Relaxed surfaces of NC4Ti5 (C2/m)

Miller indices refer to the conventional cell with roughly a = 10.1 Å, b = 3.0 Å, c = 7.5 Å, beta = 119.5°. A slab's termination, or an adsorbate's site, needn't be the most stable one. Unless it was free, the lattice is the bulk crystal's, which may come from another functional.

A (101) slab (16 C, 4 N and 20 Ti atoms), relaxed in RPBE:
40
Lattice="3.0701 0 0 0 15.3494 0 0 0 21.2295" pbc="T T F"
C 0 0.014 7.336
C 0 3.087 7.337
N 0 6.134 7.348
C 0 9.188 7.303
C 0 12.282 7.31
Ti 1.535 10.738 7.429
Ti 1.535 13.812 7.437
Ti 1.535 1.545 7.483
Ti 1.535 4.613 7.464
Ti 1.535 7.669 7.454
N 1.535 1.541 9.514
C 1.535 4.599 9.517
C 1.535 7.666 9.508
Ti 0 9.215 9.54
C 1.535 10.747 9.523
Ti 0 12.274 9.544
C 1.535 13.824 9.53
Ti 0 15.331 9.546
Ti 0 3.086 9.557
Ti 0 6.148 9.555
Ti 1.535 1.542 11.685
C 0 3.069 11.706
Ti 1.535 4.602 11.69
C 0 6.151 11.722
Ti 1.535 7.669 11.674
C 0 9.218 11.713
Ti 1.535 10.731 11.672
N 0 12.275 11.715
Ti 1.535 13.835 11.684
C 0 15.342 11.699
Ti 0 12.272 13.747
Ti 0 0.004 13.793
Ti 0 3.079 13.801
Ti 0 6.148 13.776
Ti 0 9.204 13.765
C 1.535 1.535 13.919
C 1.535 4.628 13.927
N 1.535 7.682 13.881
C 1.535 10.73 13.893
C 1.535 13.803 13.893

A (101) slab with H added as an adsorbate (32 C, 1 H, 8 N and 40 Ti atoms), relaxed in RPBE with the first 40 atoms held:
81
Lattice="6.1403 0 0 0 15.3494 0 0 0 21.2295" pbc="T T F"
C 0 0.014 6.086
C 3.07 0.014 6.086
C 0 3.087 6.087
C 3.07 3.087 6.087
N 0 6.134 6.098
N 3.07 6.134 6.098
C 0 9.188 6.053
C 3.07 9.188 6.053
C 0 12.282 6.06
C 3.07 12.282 6.06
Ti 1.535 1.545 6.233
Ti 4.605 1.545 6.233
Ti 1.535 4.613 6.214
Ti 4.605 4.613 6.214
Ti 1.535 7.669 6.204
Ti 4.605 7.669 6.204
Ti 1.535 10.738 6.179
Ti 4.605 10.738 6.179
Ti 1.535 13.812 6.187
Ti 4.605 13.812 6.187
N 1.535 1.541 8.264
N 4.605 1.541 8.264
Ti 0 3.086 8.307
Ti 3.07 3.086 8.307
C 1.535 4.599 8.267
C 4.605 4.599 8.267
Ti 0 6.148 8.305
Ti 3.07 6.148 8.305
C 1.535 7.666 8.258
C 4.605 7.666 8.258
Ti 0 9.215 8.29
Ti 3.07 9.215 8.29
C 1.535 10.747 8.273
C 4.605 10.747 8.273
Ti 0 12.274 8.294
Ti 3.07 12.274 8.294
C 1.535 13.824 8.28
C 4.605 13.824 8.28
Ti 0 15.331 8.296
Ti 3.07 15.331 8.296
Ti 1.536 1.533 10.433
Ti 4.606 1.527 10.42
Ti 1.536 4.593 10.442
Ti 4.606 4.603 10.437
Ti 1.536 7.676 10.426
Ti 4.606 7.682 10.413
Ti 1.536 10.736 10.418
Ti 4.606 10.736 10.42
Ti 1.536 13.83 10.43
Ti 4.606 13.83 10.431
C 0 15.338 10.448
C 3.071 15.338 10.448
C 0.003 3.068 10.462
C 3.069 3.068 10.462
C 0.003 6.149 10.479
C 3.068 6.149 10.48
C 0.001 9.223 10.46
C 3.071 9.223 10.46
N 0 12.276 10.463
N 3.071 12.277 10.463
Ti 3.1 3.041 12.532
Ti 6.111 3.041 12.533
Ti 3.108 6.189 12.511
Ti 6.106 6.188 12.511
Ti 0.006 9.222 12.512
Ti 3.066 9.222 12.512
Ti 0.001 12.275 12.497
Ti 3.07 12.275 12.497
Ti 0.004 15.341 12.539
Ti 3.068 15.341 12.539
N 1.537 7.707 12.625
N 4.607 7.681 12.64
C 1.536 10.737 12.643
C 4.606 10.735 12.645
C 1.536 13.8 12.645
C 4.606 13.801 12.645
C 1.536 1.523 12.665
C 4.606 1.538 12.664
C 4.606 4.637 12.669
C 1.536 4.652 12.758
H 1.535 4.31 13.832
